Relaxed structures: amorphous SiO2/HfO2 with an oxide layer of 50% Po and 50% Y

Each slab has the added oxide between SiO2 below and HfO2 above. Learned potentials melted, quenched and relaxed it. DFT then relaxed only its middle, for up to 12 steps.

A slab (Hf24O110Po4Si24Y4), relaxed in r2SCAN:
166
Lattice="10.5 0 0 0 10.5 0 0 0 29" pbc="T T F"
O 1.223 1.496 5.119
O 0.797 4.043 5.112
O 8.543 4.627 5.088
O 10.306 6.548 5.11
O 5.775 4.204 5.349
O 3.434 2.932 5.404
O 0.224 9.252 5.448
Si 10.056 5 5.593
Si 1.808 2.898 5.728
Si 1.114 0.074 5.901
Si 7.151 4.893 5.912
O 6.842 6.506 5.944
O 2.092 7.518 5.94
Si 0.482 7.724 5.992
O 2.669 10.062 5.954
Si 4.738 3.371 6.306
O 4.549 8.046 6.25
Si 3.081 8.616 6.588
Si 5.918 7.465 6.881
O 5.706 2.26 7.077
O 10.038 4.964 7.224
O 0.391 0.531 7.269
O 1.788 3.089 7.366
O 7.397 4.171 7.359
O 6.677 8.809 7.363
O 8.363 1.619 7.454
O 4.088 4.281 7.503
O 0.072 7.45 7.568
Si 7.131 2.637 7.843
Si 9.507 0.617 8.076
Si 2.647 4.184 8.238
O 1.87 5.605 8.228
Si 0.286 5.98 8.248
O 5.611 6.534 8.174
O 2.691 8.867 8.153
O 8.942 9.605 8.181
Si 7.537 9.067 8.709
O 6.775 2.716 9.422
O 2.726 0.67 9.489
O 3.221 3.424 9.581
Si 6.33 6.514 9.622
O 7.424 7.719 9.594
Si 3.03 9.555 9.579
O 6.93 10.256 9.637
O 9.721 0.908 9.682
O 10.25 6.096 9.773
O 0.977 2.697 9.927
O 7.247 5.25 9.952
O 4.567 9.302 9.975
Si 2.47 2.097 10.153
O 9.106 3.433 10.169
Si 7.534 3.75 10.436
Si 10.069 2.208 10.569
O 5.099 6.524 10.664
O 2.075 8.916 10.703
Si 5.76 10.094 10.782
O 5.212 0.99 11.293
Si 10.114 6.458 11.383
O 2.681 2.198 11.774
O 9.121 7.66 11.796
O 1.134 6.825 11.897
O 7.079 3.525 11.959
O 3.47 4.817 12.013
O 6.354 9.211 12.011
Si 4.385 6.201 12.072
Si 2.063 8.158 12.149
O 10.346 2.1 12.179
Y 4.958 2.817 12.21
O 9.79 5.094 12.194
Po 1.505 4.002 12.332
O 3.526 7.499 12.524
Po 8.318 9.341 12.781
O 5.493 5.716 13.123
O 1.725 9.19 13.297
Y 8.553 4.173 13.829
Y 0.98 0.796 13.937
O 1.781 3.257 14.11
O 4.729 2.757 14.264
O 8.067 2.151 14.369
O 9.745 10.073 14.391
O 7.639 8.551 14.473
O 2.839 0.398 14.937
Po 5.046 4.833 14.981
O 6.999 4.881 15.009
O 10.429 5.019 15.007
O 1.989 6.736 15.063
Y 3.217 8.597 15.306
Si 0.579 6.376 15.727
O 4.969 7.006 15.675
O 0.331 1.957 15.83
Si 7.612 1.95 15.885
Hf 4.153 1.405 16.021
O 10.106 7.616 16
Hf 8.882 9.167 16.038
O 6.08 1.777 16.239
Hf 1.241 3.7 16.214
O 8.291 0.627 16.616
O 3.164 3.229 16.573
O 4.582 9.944 16.643
O 8.372 3.103 16.839
O 5.754 4.292 17.227
O 0.87 5.603 17.184
Hf 5.587 6.492 17.446
O 7.486 8.424 17.442
O 2.408 8.755 17.365
O 10.358 10.067 17.516
Hf 9.936 1.57 17.632
O 3.775 5.511 17.806
O 3.805 1.406 18.145
O 0.51 3.266 18.077
O 7.409 5.909 18.193
Hf 4.31 3.497 18.485
Hf 3.925 9.899 18.538
Hf 7.538 3.871 18.567
Hf 0.935 8.747 18.645
O 4.776 7.748 18.799
O 9.858 7.269 18.9
O 8.66 2.049 19.128
O 6.117 2.467 19.089
Hf 0.418 5.286 19.175
Po 7.95 7.677 19.297
O 1.692 7.02 19.442
Hf 7.194 0.735 19.52
Hf 3.512 6.338 19.581
O 5.592 10.044 19.736
O 2.245 4.555 19.811
O 9.083 4.624 19.765
O 5.205 4.798 19.823
O 2.167 9.797 19.75
O 8.655 9.761 19.767
O 0.254 0.695 21.512
O 3.761 0.691 21.507
O 7.266 0.692 21.508
O 0.264 5.947 21.521
O 3.77 5.946 21.513
O 7.265 5.945 21.516
O 0.261 3.421 21.71
O 3.765 3.418 21.698
O 7.264 3.417 21.707
O 0.259 8.667 21.713
O 3.76 8.666 21.706
O 7.264 8.664 21.709
Hf 2.015 4.537 21.997
Hf 5.514 4.535 21.995
Hf 9.012 4.537 22.003
Hf 2.01 9.784 21.996
Hf 5.513 9.78 21.99
Hf 9.01 9.784 21.997
Hf 0.26 1.948 23.097
Hf 3.763 1.949 23.089
Hf 7.261 1.944 23.094
Hf 0.262 7.2 23.107
Hf 3.763 7.197 23.1
Hf 7.262 7.197 23.103
O 2.01 0.656 23.464
O 5.513 0.652 23.459
O 9.008 0.653 23.47
O 2.015 3.097 23.519
O 5.509 3.094 23.52
O 9.01 3.096 23.527
O 2.021 5.905 23.471
O 5.513 5.902 23.473
O 9.011 5.904 23.479
O 2.011 8.348 23.527
O 5.512 8.346 23.523
O 9.01 8.348 23.531

A slab (Hf24O110Po4Si24Y4), relaxed in r2SCAN:
166
Lattice="10.5 0 0 0 10.5 0 0 0 29" pbc="T T F"
O 4.267 8.167 5.044
O 5.078 5.465 5.097
O 4.216 2.88 5.172
O 3.462 0.288 5.287
O 9.48 2.924 5.484
O 6.843 3.628 5.536
O 1.594 2.156 5.566
Si 5.203 6.975 5.723
O 1.657 8.867 5.683
Si 3.172 1.799 5.843
Si 5.261 3.991 5.797
O 6.788 7.422 5.825
Si 3.259 9.254 5.794
O 10.28 0.239 5.919
O 8.656 5.58 6.006
Si 0.085 1.847 6.115
Si 8.335 3.964 6.111
O 9.494 8.159 6.055
Si 0.212 9.227 6.406
Si 8.275 7.118 6.487
O 4.516 6.729 7.162
O 4.916 3.97 7.409
O 3.715 9.208 7.364
O 3.427 1.845 7.454
O 0.013 2.103 7.716
O 8.313 3.641 7.691
O 0.502 9.185 8.024
O 8.092 7.309 8.107
Si 3.869 7.798 8.162
Si 4.4 2.756 8.383
Si 9.313 2.744 8.585
O 2.362 7.375 8.59
O 5.733 1.923 8.777
Si 1.484 8.653 9.223
O 8.352 1.625 9.315
O 10.176 6.149 9.308
Si 8.745 6.91 9.525
O 4.691 7.761 9.543
O 3.828 3.304 9.745
O 9.841 3.611 9.83
O 2.338 9.928 9.834
Si 6.815 1.561 9.891
O 1.661 4.501 10.074
O 7.878 5.766 10.284
Si 0.144 4.978 10.351
O 8.768 8.237 10.443
O 6.644 0.106 10.594
O 0.756 8.203 10.576
O 1.918 1.872 10.83
Si 2.623 3.419 10.793
O 6.545 2.671 11.037
Si 4.693 7.317 11.1
Si 2.588 0.357 11.159
O 4.194 0.536 11.213
O 5.608 5.981 11.348
O 9.934 10.442 11.334
Si 9.979 8.798 11.402
Si 7.184 5.783 11.729
Si 5.502 10.204 11.678
Po 10.076 1.891 11.828
O 5.315 8.625 11.794
O 10.36 5.195 11.898
O 3.356 6.825 11.888
O 3.022 3.801 12.27
Si 6.967 2.877 12.579
O 7.378 4.432 12.62
O 2.062 10.439 12.623
O 7.594 6.958 12.717
O 8.205 1.81 12.802
O 10.035 8.282 12.886
O 5.858 0.137 13.2
Po 3.928 5.462 13.397
O 0.393 1.998 13.596
O 5.794 2.62 13.66
Y 0.197 6.473 13.768
Si 5.326 1.185 14.341
O 2.289 5.873 14.371
O 5.081 7.048 14.384
Hf 1.642 0.661 14.532
Hf 7.138 7.037 14.622
O 3.752 1.254 14.697
Y 8.396 0.567 14.891
O 8.984 5.938 15.008
O 10.397 10.294 15.031
O 7.406 8.908 15.166
O 8.293 2.626 15.348
O 6.144 0.834 15.688
O 6.633 5.362 15.668
O 0.77 7.648 15.679
Po 3.19 8.066 16.047
Hf 8.389 4.309 16.138
O 1.563 1.998 16.155
O 2.105 9.913 16.158
O 4.671 9.275 16.704
O 10.312 3.989 16.796
Hf 0.115 9.252 16.826
Y 3.796 1.912 16.956
O 4.773 3.715 16.983
Hf 6.619 9.427 16.994
O 8.731 10.212 17.056
Si 0.886 2.89 17.34
Hf 5.615 5.37 17.394
O 4.088 6.684 17.433
Po 0.657 6.238 17.579
O 6.901 7.569 17.673
O 9.736 7.575 17.841
O 2.233 3.684 17.881
O 7.395 4.278 17.931
O 2.109 7.889 18.001
O 6.665 0.265 18.557
O 3.69 0.577 18.723
O 0.417 2.099 18.681
O 0.415 10.046 18.71
Y 8.88 0.417 19.209
O 0.294 5.23 19.345
O 5.51 5.941 19.412
Hf 3.781 7.382 19.428
Hf 1.927 0.346 19.721
Hf 7.101 7.408 19.741
O 5.356 8.64 19.769
O 5.51 2.385 19.906
Hf 6.993 3.765 19.859
Hf 1.782 4.054 19.852
Hf 5.324 0.435 19.961
O 8.245 2.297 20.241
O 2.928 5.661 20.204
O 8.167 9.081 20.244
O 7.938 5.635 20.308
O 2.852 9.151 20.3
O 2.553 2.194 20.361
O 1.521 0.415 21.911
O 6.771 0.412 21.911
O 1.521 3.913 21.913
O 6.769 3.914 21.913
O 1.521 7.414 21.91
O 6.771 7.41 21.91
O 4.049 0.414 22.112
O 9.301 0.411 22.111
O 4.049 3.917 22.111
O 9.299 3.908 22.112
O 4.05 7.415 22.109
O 9.299 7.412 22.108
Hf 2.938 2.165 22.395
Hf 8.188 2.16 22.397
Hf 2.938 5.666 22.396
Hf 8.188 5.661 22.395
Hf 2.938 9.163 22.396
Hf 8.189 9.162 22.395
Hf 0.277 0.41 23.498
Hf 5.524 0.412 23.498
Hf 0.275 3.909 23.498
Hf 5.523 3.914 23.499
Hf 0.274 7.41 23.497
Hf 5.526 7.412 23.497
O 1.572 2.161 23.869
O 4.378 2.166 23.924
O 6.819 2.162 23.867
O 9.631 2.159 23.923
O 1.572 5.664 23.869
O 4.381 5.666 23.922
O 6.823 5.665 23.87
O 9.632 5.66 23.92
O 1.572 9.162 23.869
O 4.38 9.163 23.922
O 6.821 9.165 23.867
O 9.631 9.16 23.922

A slab (Hf24O110Po4Si24Y4), relaxed in r2SCAN:
166
Lattice="10.5 0 0 0 10.5 0 0 0 29" pbc="T T F"
O 6.141 0.869 5.04
O 5.346 5.989 5.218
O 4.824 8.987 5.161
O 8.602 1.873 5.327
O 6.362 3.542 5.266
O 3.577 0.885 5.66
Si 7.016 2.098 5.667
Si 4.957 0.007 5.768
O 0.947 1.643 5.801
O 10.083 3.88 5.79
Si 5.143 7.518 5.828
O 1.465 5.712 5.894
O 9.335 6.486 5.851
Si 9.977 2.309 6.136
Si 5.979 4.816 6.196
Si 10.425 5.354 6.346
O 6.708 7.78 6.308
Si 2.174 0.802 6.481
O 1.809 9.721 6.452
Si 7.979 6.825 6.726
O 3.753 7.246 6.691
O 7.331 5.355 6.915
Si 2.366 6.455 7.045
O 6.782 2.084 7.279
O 5.356 10.391 7.365
O 5.014 4.557 7.477
O 1.222 7.476 7.59
O 9.706 1.882 7.682
Si 1.21 9.049 7.8
O 10.347 5.186 7.961
O 8.545 7.534 8.046
Si 6.513 0.741 8.136
O 2.41 1.189 8.077
O 10.334 9.829 8.075
O 2.702 5.34 8.172
O 7.905 10.429 8.155
Si 9.359 0.531 8.516
Si 4.13 4.897 8.793
O 2.122 9.343 9.114
Si 2.467 0.365 9.512
O 6.228 1.256 9.631
Si 10.292 5.121 9.607
O 4.649 6.194 9.645
Si 8.363 7.238 9.613
O 9.168 3.914 9.716
O 4.078 3.617 9.763
O 7.188 6.143 9.899
O 9.38 0.869 10.094
O 9.746 6.582 10.11
O 3.906 0.315 10.234
O 7.915 8.604 10.368
O 1.434 0.96 10.63
O 0.989 4.751 10.645
Si 5.826 6.207 10.764
Si 5.294 0.808 10.857
Si 10.465 0.927 11.33
Po 8.322 3.172 11.357
Si 4.379 3.663 11.366
O 5.559 4.804 11.571
O 4.977 2.166 11.711
Si 7.038 8.775 11.732
O 6.095 10.138 11.679
O 6.001 7.483 11.777
O 10.063 2.347 12.035
O 3.037 4.053 12.141
Si 1.682 5.049 12.145
O 2.202 6.608 12.074
O 8.602 4.919 12.222
O 10.189 10.226 12.322
O 2.643 9.094 12.68
O 8.115 8.761 12.928
Si 1.923 7.752 13.208
O 0.92 4.904 13.534
O 0.279 7.989 13.456
Si 9.632 9.188 13.473
O 6.679 3.333 13.584
Po 3.463 0.266 13.698
Hf 7.949 4.907 14.104
O 1.7 0.668 14.44
O 2.461 7.228 14.688
O 6.716 0.756 14.911
O 4.203 2.137 14.969
O 8.838 3.404 14.99
O 6.335 5.813 14.959
O 4.169 9.533 15.033
O 9.48 9.698 14.986
O 9.008 6.272 15.269
Po 6.198 2.572 15.422
Y 4.735 7.522 15.415
Y 0.675 5.986 15.583
O 6.897 8.356 15.795
Y 0.809 10.224 16.173
Hf 7.454 6.583 16.581
Hf 7.134 10.146 16.601
O 0.616 4.152 16.811
Po 3.03 2.689 16.861
Hf 9.42 3.032 16.874
O 2.516 0.83 17.154
O 7.739 1.732 17.229
O 10.493 1.373 17.284
O 7.885 4.62 17.27
O 5.269 6.756 17.342
O 5.41 10.066 17.412
O 1.044 6.698 17.71
O 4.782 2.177 17.773
O 1.175 9.583 18.267
O 8.141 6.939 18.395
O 8.102 9.987 18.409
O 4.327 4.59 18.793
O 2.175 2.791 18.857
O 9.374 3.237 18.945
Y 1.085 4.683 19.034
Hf 1.212 0.932 19.066
O 3.417 8.33 19.074
Hf 4.644 6.616 19.247
Hf 4.722 9.874 19.226
Hf 8.102 1.495 19.28
Hf 8.091 4.908 19.268
Hf 1.338 7.848 19.324
Hf 4.935 2.965 19.617
O 6.853 3.235 19.571
O 6.018 8.437 19.685
Hf 8.143 8.414 19.701
O 3.042 0.478 19.943
O 6.215 0.766 19.944
O 2.63 6.071 19.932
O 9.885 0.778 19.972
O 9.86 5.612 19.977
O 6.382 5.8 20.007
O 10.039 8.442 19.951
O 1.122 1.965 21.566
O 4.616 1.967 21.564
O 8.124 1.964 21.563
O 1.121 7.214 21.561
O 4.616 7.216 21.561
O 8.124 7.215 21.558
O 1.127 4.686 21.757
O 4.623 4.69 21.756
O 8.126 4.688 21.75
O 1.125 9.938 21.756
O 4.624 9.942 21.755
O 8.125 9.94 21.757
Hf 2.874 0.559 22.048
Hf 6.375 0.556 22.047
Hf 9.876 0.556 22.048
Hf 2.874 5.808 22.047
Hf 6.376 5.806 22.042
Hf 9.876 5.805 22.044
Hf 1.125 3.221 23.15
Hf 4.624 3.224 23.147
Hf 8.126 3.223 23.143
Hf 1.124 8.47 23.146
Hf 4.623 8.473 23.145
Hf 8.125 8.469 23.144
O 2.873 1.931 23.52
O 6.373 1.932 23.515
O 9.875 1.929 23.519
O 2.872 7.181 23.516
O 6.374 7.18 23.51
O 9.874 7.178 23.513
O 2.877 4.373 23.577
O 6.377 4.372 23.571
O 9.873 4.372 23.573
O 2.875 9.622 23.575
O 6.374 9.62 23.573
O 9.875 9.619 23.575

A slab (Hf24O110Po4Si24Y4), relaxed in r2SCAN:
166
Lattice="10.5 0 0 0 10.5 0 0 0 29" pbc="T T F"
O 1.266 4.502 5.058
O 9.204 5.132 5.235
O 0.423 7.21 5.166
O 2.024 1.841 5.383
O 6.231 4.824 5.423
O 7.524 7.031 5.492
O 1.295 9.807 5.451
Si 0.225 5.643 5.622
O 9.134 9.117 5.606
O 6.347 9.361 5.573
O 3.734 3.728 5.767
Si 7.704 5.474 5.829
Si 2.143 3.384 5.887
Si 0.193 8.676 5.891
O 3.873 10.435 5.975
Si 2.305 0.413 6.117
Si 7.675 8.526 6.053
Si 4.957 4.532 6.451
Si 5.14 9.681 6.648
O 4.251 5.845 7.09
O 0.579 5.734 7.216
O 1.551 3.405 7.429
O 7.866 5.01 7.378
O 4.654 8.32 7.387
O 0.396 8.59 7.483
O 2.048 0.667 7.7
O 5.615 3.677 7.668
O 7.579 8.41 7.679
O 5.914 10.472 7.85
O 7.849 2.363 8.117
Si 7.139 3.821 8.197
Si 4.088 7.032 8.177
Si 1.022 4.642 8.341
O 2.556 7.418 8.527
Si 7.001 9.549 8.673
Si 1.189 8.236 8.831
O 10.338 1.369 8.903
Si 1.311 0.697 9.129
O 8.239 10.448 9.124
Si 8.747 1.47 9.188
O 10.134 4.712 9.269
O 5.274 6.563 9.254
O 2.191 4.974 9.432
O 8.079 6.623 9.51
O 1.334 9.635 9.643
O 6.926 4.376 9.701
O 0.165 7.298 9.672
Si 6.65 5.968 9.92
Si 9.576 6.119 9.958
O 6.264 8.958 9.987
O 2.136 1.582 10.182
O 8.496 2.006 10.679
Si 2.404 5.091 11.076
O 4.008 5.195 11.367
Si 5.518 9.089 11.422
O 4.677 10.453 11.548
O 9.445 6 11.557
O 6.475 6.063 11.557
Si 2.238 2.171 11.699
O 1.756 3.735 11.681
O 4.552 7.817 11.709
O 1.817 6.376 11.81
Si 4.915 6.285 12.147
O 6.364 1.886 12.243
Si 7.969 1.871 12.198
O 3.783 2.262 12.193
Si 4.926 1.199 12.584
O 6.622 9.133 12.576
O 1.33 1.395 12.74
Po 0.272 7.455 12.801
O 8.535 0.472 12.877
O 8.622 3.131 12.995
Y 8.142 5.341 13.317
O 8.839 8.242 13.451
Si 7.893 9.545 13.489
O 5.125 6.049 13.695
O 10.278 5.833 13.945
O 4.85 0.79 14.144
Y 10.499 2.362 14.088
O 1.085 7.868 14.691
O 7.32 9.855 14.957
O 7.105 4.895 15.144
O 10.463 0.392 15.329
O 1.095 3.755 15.371
Po 3.408 1.895 15.649
O 2.898 9.866 15.588
Hf 4.994 5.548 15.651
Hf 1.126 5.907 15.703
O 3.099 6.021 15.69
O 4.494 3.579 15.839
Y 5.175 9.609 15.787
O 9.182 2.781 15.891
Hf 1.142 9.305 16.212
O 5.686 7.446 16.311
Po 8.675 0.635 16.525
O 9.716 5.358 16.664
Hf 7.768 4.047 16.834
O 4.548 0.93 16.995
O 1.827 1.91 17.217
O 0.89 7.391 17.159
O 7.003 2.26 17.266
Hf 0.244 3.339 17.285
O 9.803 9.626 17.482
O 6.116 5.202 17.646
O 6.519 9.606 17.748
O 1.496 4.906 17.777
O 9.646 1.619 18.116
O 2.08 9.822 18.127
Hf 6.399 7.608 18.172
Hf 10.165 6.423 18.522
O 9.066 4.082 18.559
O 8.46 7.634 18.7
Y 5.864 1.014 18.805
O 4.634 7.974 18.924
Hf 2.088 1.251 19.118
O 3.518 2.739 19.334
O 0.794 2.856 19.482
Hf 9.448 9.411 19.481
Hf 2.226 4.365 19.593
Hf 5.756 4.505 19.599
O 0.374 8.078 19.642
Po 2.773 8.617 19.627
Hf 8.931 2.444 19.821
O 6.945 2.873 19.797
O 7.899 0.47 19.922
O 3.698 0.08 19.979
O 3.928 5.404 20.032
O 7.041 5.811 20.049
O 0.397 0.322 20.104
O 0.568 5.531 20.094
O 2.164 4.219 21.7
O 5.668 4.211 21.703
O 9.164 4.215 21.7
O 2.159 9.465 21.7
O 5.665 9.462 21.705
O 9.155 9.465 21.703
O 2.164 1.49 21.901
O 5.665 1.486 21.908
O 9.162 1.49 21.904
O 2.162 6.742 21.886
O 5.661 6.736 21.893
O 9.159 6.739 21.89
Hf 0.411 0.375 22.189
Hf 3.912 0.375 22.196
Hf 7.413 0.373 22.197
Hf 0.411 5.624 22.178
Hf 3.91 5.622 22.183
Hf 7.411 5.62 22.183
Hf 2.164 2.961 23.286
Hf 5.666 2.958 23.29
Hf 9.166 2.961 23.288
Hf 2.16 8.206 23.279
Hf 5.662 8.203 23.284
Hf 9.16 8.204 23.282
O 0.415 1.809 23.717
O 3.913 1.809 23.722
O 7.415 1.807 23.724
O 3.911 4.249 23.655
O 7.416 4.248 23.658
O 0.413 4.25 23.651
O 0.412 7.054 23.706
O 3.909 7.054 23.709
O 7.411 7.052 23.71
O 0.407 9.495 23.654
O 3.907 9.493 23.658
O 7.41 9.492 23.663

A slab (Hf24O110Po4Si24Y4), relaxed in r2SCAN:
166
Lattice="10.5 0 0 0 10.5 0 0 0 29" pbc="T T F"
O 4.432 2.27 5.046
O 1.666 3.479 5.163
O 6.175 0.134 5.332
O 9.395 3.806 5.391
O 7.003 2.709 5.464
O 8.606 9.774 5.715
Si 5.783 1.675 5.774
Si 3.135 2.977 5.779
O 7.207 5.324 6.006
O 6.801 7.912 5.988
O 0.163 8.031 6.038
Si 0.353 3.848 6.115
Si 7.929 3.869 6.117
Si 7.053 9.508 6.158
O 0.58 0.2 6.272
O 3.737 4.37 6.345
O 2.503 6.864 6.491
Si 10.016 9.482 6.455
O 0.433 5.36 6.731
O 2.725 1.775 6.785
Si 6.63 6.561 6.893
Si 0.928 6.899 6.944
Si 3.577 5.791 7.09
O 5.041 6.431 7.182
Si 1.262 1.297 7.275
O 0.365 2.667 7.261
O 5.627 1.62 7.408
O 8.175 3.65 7.704
O 6.676 9.743 7.731
O 9.646 9.429 8.023
O 7.392 6.573 8.338
Si 6.426 0.661 8.466
O 2.892 5.455 8.522
O 0.65 7.372 8.5
O 1.536 0.612 8.703
O 7.923 1.244 8.728
Si 8.176 2.814 9.067
Si 10.284 8.541 9.217
O 5.717 0.162 9.824
O 9.524 3.069 9.921
Si 7.846 6.811 9.883
O 8.917 8.07 9.935
O 6.877 3.158 9.959
Si 2.376 5.464 10.062
Si 1.925 1.09 10.212
O 8.764 5.528 10.237
O 2.432 2.62 10.278
O 0.881 4.866 10.317
O 0.612 9.236 10.369
O 3.269 0.339 10.637
O 4.249 8.531 10.634
Si 9.868 4.46 10.713
O 2.28 6.903 10.775
O 3.566 4.737 10.903
Si 4.624 10.085 10.867
O 6.837 7.393 10.962
O 0.83 0.871 11.402
O 4.923 2.444 11.405
Si 6.551 2.513 11.429
Si 3.506 3.202 11.368
Si 3.145 7.908 11.639
Y 7.703 9.326 11.624
O 7.284 1.13 11.791
Si 0.681 9.806 11.991
O 2.18 9.108 12.248
O 9.631 4.239 12.319
O 5.292 10.03 12.341
O 6.959 3.674 12.48
O 9.819 8.933 12.464
O 2.91 3.11 12.862
O 3.73 7.422 13.099
Si 8.33 3.874 13.308
O 0.664 10.477 13.709
O 7.637 9.309 13.795
O 8.722 2.482 14.047
Po 6.069 0.173 14.21
O 1.075 7.731 14.237
Po 0.289 2.066 14.316
O 7.996 5.063 14.341
Si 3.544 3.019 14.389
O 4.528 1.755 14.519
Po 2.906 8.703 14.519
Po 9.876 8.804 14.683
O 4.045 4.479 14.903
O 5.048 9.143 14.965
O 2.167 2.848 15.261
Y 5.296 6.224 15.454
O 3.276 7.148 15.768
O 10.338 1.208 15.993
O 10.308 4.067 16.023
Y 1.737 5.109 15.98
O 10.009 7.05 15.979
O 7.17 6.901 16.14
Hf 8.707 5.456 16.185
O 7.963 4.074 17.501
O 1.907 3.762 17.725
O 5.135 6.279 17.69
O 1.481 8.969 17.696
O 8.696 8.96 17.746
Hf 0.036 2.348 17.8
O 5.104 3.659 17.846
O 1.499 6.306 17.813
O 5.295 8.88 17.817
O 5.178 1.173 17.89
O 1.771 1.25 17.895
O 8.595 1.461 17.953
O 8.758 6.404 18.08
Y 3.376 7.739 18.064
Hf 6.94 7.736 18.115
Hf 10.393 7.758 18.221
Hf 3.466 2.448 18.305
Hf 6.8 2.495 18.285
O 10.278 3.923 19.154
Hf 8.672 10.381 19.342
Hf 1.626 5.038 19.41
Hf 5.093 5.071 19.375
Hf 5.192 10.245 19.372
Hf 1.636 10.311 19.355
Hf 8.557 4.975 19.454
O 6.995 9.187 19.625
O 3.382 9.266 19.582
O 10.447 1.229 19.7
O 3.386 3.874 19.733
O 10.379 9.185 19.678
O 6.854 3.849 19.782
O 3.377 6.374 19.808
O 6.822 6.431 19.765
O 3.434 1.214 19.874
O 6.889 1.181 19.859
O 10.482 6.432 19.885
O 1.651 0.037 21.505
O 5.152 0.041 21.505
O 8.658 0.037 21.506
O 1.65 5.287 21.506
O 5.149 5.29 21.504
O 8.658 5.289 21.506
O 1.65 2.566 21.701
O 5.147 2.568 21.698
O 8.648 2.566 21.703
O 1.647 7.815 21.704
O 5.146 7.817 21.701
O 8.644 7.815 21.703
Hf 3.398 1.454 21.988
Hf 6.897 1.456 21.989
Hf 10.399 1.452 21.988
Hf 3.396 6.705 21.99
Hf 6.895 6.704 21.991
Hf 10.396 6.702 21.991
Hf 1.65 4.039 23.09
Hf 5.147 4.04 23.088
Hf 8.651 4.039 23.09
Hf 1.648 9.29 23.09
Hf 5.147 9.29 23.09
Hf 8.648 9.289 23.09
O 3.397 0.085 23.461
O 6.899 0.084 23.46
O 10.399 0.083 23.463
O 3.4 2.893 23.515
O 6.896 2.894 23.514
O 10.399 2.893 23.512
O 3.397 5.335 23.463
O 6.899 5.333 23.46
O 10.4 5.334 23.465
O 3.398 8.145 23.516
O 6.893 8.143 23.518
O 10.395 8.143 23.515
